Relaxed surfaces of La5CsNi12Ge12 (P4/mmm)

Miller indices refer to the conventional cell with roughly a = 4.2 Å, c = 30.9 Å. A slab's termination, or an adsorbate's site, needn't be the most stable one. Unless it was free, the lattice is the bulk crystal's, which may come from another functional.

A (113) slab (4 Cs, 48 Ge, 20 La and 48 Ni atoms), relaxed in r2SCAN with the first 44 atoms held:
120
Lattice="5.9249 0 0 2.9625 32.65 0 0 0 27.6991" pbc="T T F"
Ge 2.962 31.531 11.913
Ni 1.481 5.103 12.134
Ni 4.444 5.103 12.134
Ge 5.925 21.133 12.051
Ni 5.925 11.182 12.315
Ni 4.444 27.45 12.299
Ni 7.406 27.45 12.299
Ge 2.962 1.038 12.524
Ge 4.444 17.165 12.468
Ge 7.406 17.165 12.468
Ge 2.962 23.373 12.685
La 5.925 2.332 12.89
Cs 2.962 13.503 12.971
La 5.925 24.673 13.052
Ge 2.962 3.632 13.258
Ge 2.962 25.967 13.418
Ge 1.481 9.84 13.474
Ge 4.444 9.84 13.474
Ni 5.925 15.823 13.627
Ni 4.444 32.205 13.644
Ni 7.406 32.205 13.644
Ni 4.444 21.902 13.808
Ni 7.406 21.902 13.808
Ge 5.925 5.872 13.891
Ge 5.925 28.125 14.029
La 2.962 7.049 14.224
Ni 2.962 17.982 14.238
La 2.962 29.424 14.396
Ni 5.925 8.216 14.554
La 5.925 19.15 14.569
Ge 5.925 30.724 14.764
Ge 2.962 20.327 14.902
Ni 1.481 4.297 14.985
Ni 4.444 4.297 14.985
Ni 4.444 26.644 15.149
Ni 7.406 26.644 15.149
Ni 2.962 10.376 15.165
Ge 4.444 16.359 15.318
Ge 7.406 16.359 15.318
Ge 5.925 0.232 15.374
Ge 5.925 22.567 15.535
La 2.962 1.526 15.74
Cs 5.925 12.696 15.822
La 2.962 23.867 15.903
Ge 5.925 7.487 8.313
Ge 5.925 29.841 8.401
La 2.962 8.616 8.578
La 2.962 31.091 8.748
Ni 2.962 19.669 8.837
La 5.925 21.199 8.816
Ni 5.925 9.699 8.879
Ni 2.962 11.317 9.083
Ge 5.925 32.222 9.222
Ge 4.7 18.313 9.438
Ge 7.15 18.313 9.438
Ge 2.962 21.914 9.356
Ni 1.279 6.009 9.589
Ni 4.646 6.009 9.589
Ge 5.925 1.848 9.684
Cs 5.925 14.562 9.687
Ni 4.658 28.376 9.707
Ni 7.192 28.376 9.707
La 2.962 3.157 9.93
Ge 5.925 24.213 9.872
La 2.962 25.47 10.099
Ge 5.925 4.271 10.452
Ge 1.398 10.666 10.534
Ge 4.527 10.666 10.534
Ni 2.962 17.232 10.583
Ge 5.925 26.646 10.607
Ni 1.447 0.391 10.806
Ni 4.478 0.391 10.806
Ni 4.458 22.718 11.002
Ni 7.392 22.718 11.002
Ge 2.962 6.692 11.059
Ge 2.962 28.934 11.164
La 5.925 7.856 11.462
Ni 5.925 18.828 11.453
La 5.925 30.246 11.642
Ni 2.962 9.104 11.674
La 2.962 19.938 11.773
Ge 5.925 2.801 16.127
Ni 2.962 14.869 16.269
Ge 5.925 25.162 16.27
Ge 1.451 9.025 16.356
Ge 4.474 9.025 16.356
Ni 4.397 31.391 16.435
Ni 7.453 31.391 16.435
Ni 4.407 21.119 16.583
Ni 7.443 21.119 16.583
Ge 2.962 5.11 16.674
Ge 2.962 27.419 16.817
Ni 5.925 17.153 17.109
La 5.925 6.15 17.21
Ni 2.962 7.338 17.312
La 5.925 28.538 17.402
Ni 1.711 3.361 17.559
Ni 4.214 3.361 17.559
La 2.962 18.471 17.564
Ge 5.925 19.49 17.587
Ge 2.962 29.897 17.623
Ni 4.223 25.709 17.738
Ni 7.627 25.709 17.738
Ge 1.618 15.6 18.032
Ge 4.306 15.6 18.032
Ni 5.925 9.629 18.096
Ge 5.925 32.24 18.083
Ge 2.962 21.869 18.369
La 5.925 0.659 18.65
Ni 5.925 14.414 18.927
La 5.925 23.108 18.852
Ge 2.962 2.03 19.013
Ge 1.726 8.472 18.98
Ge 4.199 8.472 18.98
Ni 4.649 30.616 18.998
Ni 7.201 30.616 18.998
Ni 4.687 20.575 19.163
Ni 7.163 20.575 19.163
Ge 2.962 24.363 19.166
Cs 2.962 12.062 19.418

A (112) slab (4 Cs, 48 Ge, 20 La and 48 Ni atoms), relaxed in r2SCAN with the first 43 atoms held:
120
Lattice="5.9249 0 0 0 31.9709 0 0 0 27.8056" pbc="T T F"
Ge 2.962 0.229 11.798
Ni 2.962 17.257 11.995
Ge 0 2.433 12.214
Ge 1.481 11.285 12.376
Ge 4.444 11.285 12.376
Ni 0 19.462 12.411
La 2.962 3.754 12.463
Ni 1.481 28.171 12.546
Ni 4.444 28.171 12.546
La 2.962 20.655 12.636
Ge 0 5.082 12.714
Ge 0 21.857 12.862
Ge 2.962 7.369 13.145
Ge 2.962 24.144 13.294
La 0 8.571 13.372
Ni 1.481 1.055 13.461
Ni 4.444 1.055 13.461
La 0 25.472 13.544
Ni 2.962 9.764 13.596
Ge 1.481 17.941 13.631
Ge 4.444 17.941 13.631
Ge 2.962 26.793 13.793
Ni 0 11.969 14.012
Ge 0 28.997 14.209
Ni 1.481 5.898 14.375
Ni 4.444 5.898 14.375
Cs 2.962 14.338 14.459
Ni 1.481 22.779 14.544
Ni 4.444 22.779 14.544
La 2.962 30.324 14.459
Ge 0 31.651 14.709
Ni 0 16.708 14.906
Ge 2.962 1.884 15.125
Ge 1.481 10.736 15.287
Ge 4.444 10.736 15.287
Ni 2.962 18.913 15.322
La 0 3.205 15.374
La 0 20.106 15.547
Ni 1.481 27.622 15.457
Ni 4.444 27.622 15.457
Ge 2.962 4.533 15.625
Ge 2.962 21.308 15.774
Ge 0 6.82 16.056
Cs 2.962 15.698 8.34
Ge 0 30.247 8.431
Ni 0 12.914 8.574
La 2.962 31.519 8.67
Ni 1.235 6.751 8.937
Ni 4.69 6.751 8.937
Ge 0 0.7 9.056
Ni 0 18.53 9.058
Ni 1.711 23.934 9.07
Ni 4.214 23.934 9.07
Ge 2.962 3.004 9.327
La 0 4.205 9.381
Ge 1.626 11.863 9.616
Ge 4.298 11.863 9.616
Ni 2.962 20.056 9.681
La 0 21.304 9.678
Ge 2.962 5.531 9.829
Ni 1.275 28.903 9.848
Ni 4.65 28.903 9.848
Ge 2.962 22.343 10.081
La 2.962 9.009 10.325
Ge 0 7.998 10.389
Ge 0 24.717 10.378
La 2.962 26.124 10.461
Ni 1.525 1.637 10.572
Ni 4.399 1.637 10.572
Ni 0 10.371 10.653
Ge 1.502 18.519 10.704
Ge 4.423 18.519 10.704
Ge 0 27.298 10.931
Ni 2.962 12.71 11.329
Ge 2.962 29.558 11.281
Ni 1.504 6.438 11.531
Ni 4.421 6.438 11.531
Cs 0 14.966 11.491
La 0 30.897 11.635
Ni 1.434 23.331 11.699
Ni 4.491 23.331 11.699
La 2.962 8.021 16.235
Ge 0 23.6 16.198
Ni 1.522 0.509 16.321
Ni 4.403 0.509 16.321
La 2.962 24.914 16.385
Ni 0 9.178 16.463
Ge 1.466 17.429 16.622
Ge 4.459 17.429 16.622
Ge 0 26.255 16.725
Ge 2.962 28.516 17.067
Ni 1.448 5.318 17.235
Ni 4.477 5.318 17.235
Ni 2.962 10.756 17.187
Ni 1.518 22.269 17.407
Ni 4.407 22.269 17.407
La 0 29.709 17.541
Ge 2.962 31.086 17.623
Ge 0 1.489 17.891
Cs 0 13.408 17.943
Ni 2.962 16.207 17.938
Ni 1.691 26.911 18.153
Ni 4.234 26.911 18.153
Ni 0 18.61 18.254
La 2.962 2.697 18.398
Ge 1.223 9.789 18.445
Ge 4.702 9.789 18.445
Ge 0 3.93 18.519
Ge 0 20.884 18.516
La 2.962 19.664 18.566
Ge 2.962 6.224 18.816
Ni 1.273 31.909 18.932
Ni 4.652 31.909 18.932
Ge 2.962 23.122 19.039
Ni 2.962 8.501 19.146
Ge 1.23 16.831 19.241
Ge 4.695 16.831 19.241
La 0 6.986 19.311
La 0 24.293 19.328
Ge 2.962 25.575 19.577
